Relaxed surfaces of Al3Zn (Pm-3m)

Miller indices refer to the conventional cell with roughly a = 4.0 Å. A slab's termination, or an adsorbate's site, needn't be the most stable one. Unless it was free, the lattice is the bulk crystal's, which may come from another functional.

A (111) slab (12 Al and 4 Zn atoms), relaxed in RPBE:
16
Lattice="5.7347 0 0 2.8673 4.9664 0 0 0 20.9635" pbc="T T F"
Zn 0 0 6.961
Al 4.31 2.488 7.013
Al 7.159 2.488 7.013
Al 5.735 4.956 7.013
Al 1.426 0.823 9.327
Al 4.309 0.823 9.327
Al 2.867 3.32 9.327
Zn 5.735 3.311 9.373
Al 5.735 1.647 11.636
Zn 2.867 1.655 11.59
Al 4.293 4.143 11.636
Al 7.176 4.143 11.636
Zn 0 0 14.002
Al 2.867 0.01 13.95
Al 1.443 2.478 13.95
Al 4.292 2.478 13.95

A (111) slab with O added as an adsorbate (36 Al, 1 O and 12 Zn atoms), relaxed in RPBE with the first 24 atoms held:
49
Lattice="8.602 4.9664 0 0 9.9328 0 0 0 20.9635" pbc="T T F"
Zn 0 0 5.711
Zn 2.867 4.966 5.711
Zn 5.735 9.933 5.711
Al 1.425 2.488 5.763
Al 4.31 2.488 5.763
Al 0 4.956 5.763
Al 5.735 4.956 5.763
Al 1.443 7.455 5.763
Al 4.292 7.455 5.763
Al 7.177 7.455 5.763
Al 2.867 9.922 5.763
Al 7.159 12.421 5.763
Al 1.426 0.823 8.077
Zn 0 3.311 8.123
Al 2.867 3.32 8.077
Zn 5.735 3.311 8.123
Al 1.441 5.79 8.077
Al 4.293 5.79 8.077
Al 7.176 5.79 8.077
Al 0 8.286 8.077
Zn 2.867 8.277 8.123
Al 5.735 8.286 8.077
Al 4.309 10.756 8.077
Al 7.161 10.756 8.077
Zn 2.856 1.649 10.382
Al 1.445 4.138 10.438
Zn 0.011 6.615 10.382
Al 2.874 6.612 10.438
Zn 5.735 6.635 10.382
Al 8.595 6.612 10.438
Al 1.422 9.104 10.438
Al 4.306 9.116 10.438
Al 7.163 9.116 10.438
Al 4.301 4.139 10.489
Al 7.168 4.139 10.489
Al 5.735 11.588 10.489
Zn 0.022 0.013 12.787
Al 1.456 2.5 12.762
Zn 2.845 4.979 12.787
Al 4.297 7.421 12.762
Al 7.172 7.421 12.762
Al 1.411 7.467 12.762
Al 2.894 9.944 12.762
Zn 5.735 9.907 12.787
Al 8.576 9.944 12.762
Al 4.273 2.467 12.854
Al 5.735 4.999 12.854
Al 7.196 12.4 12.854
O 5.735 3.311 13.676

A (111) slab with O added as an adsorbate (36 Al, 1 O and 12 Zn atoms), relaxed in RPBE with the first 24 atoms held:
49
Lattice="8.602 4.9664 0 0 9.9328 0 0 0 20.9635" pbc="T T F"
Zn 0 0 5.711
Zn 2.867 4.966 5.711
Zn 5.735 9.933 5.711
Al 1.425 2.488 5.763
Al 4.31 2.488 5.763
Al 0 4.956 5.763
Al 5.735 4.956 5.763
Al 1.443 7.455 5.763
Al 4.292 7.455 5.763
Al 7.177 7.455 5.763
Al 2.867 9.922 5.763
Al 7.159 12.421 5.763
Al 1.426 0.823 8.077
Zn 0 3.311 8.123
Al 2.867 3.32 8.077
Zn 5.735 3.311 8.123
Al 1.441 5.79 8.077
Al 4.293 5.79 8.077
Al 7.176 5.79 8.077
Al 0 8.286 8.077
Zn 2.867 8.277 8.123
Al 5.735 8.286 8.077
Al 4.309 10.756 8.077
Al 7.161 10.756 8.077
Zn 2.867 1.655 10.393
Zn 0 6.622 10.358
Zn 5.735 6.622 10.393
Al 0 1.653 10.461
Al 4.299 4.14 10.461
Al 1.432 4.162 10.458
Al 2.846 6.611 10.458
Al 1.414 9.092 10.458
Al 4.303 9.106 10.461
Al 7.17 9.129 10.458
Al 5.756 11.578 10.458
Al 7.188 14.058 10.458
Zn 0 0.063 12.808
Al 1.457 2.501 12.783
Al 0 4.909 12.819
Zn 2.922 4.935 12.808
Al 5.762 4.978 12.783
Al 4.297 7.42 12.783
Al 1.483 7.478 12.819
Al 7.145 7.467 12.783
Al 2.84 9.944 12.783
Zn 5.68 9.901 12.808
Al 4.305 12.387 12.783
Al 7.119 12.445 12.819
O 0 6.622 13.577
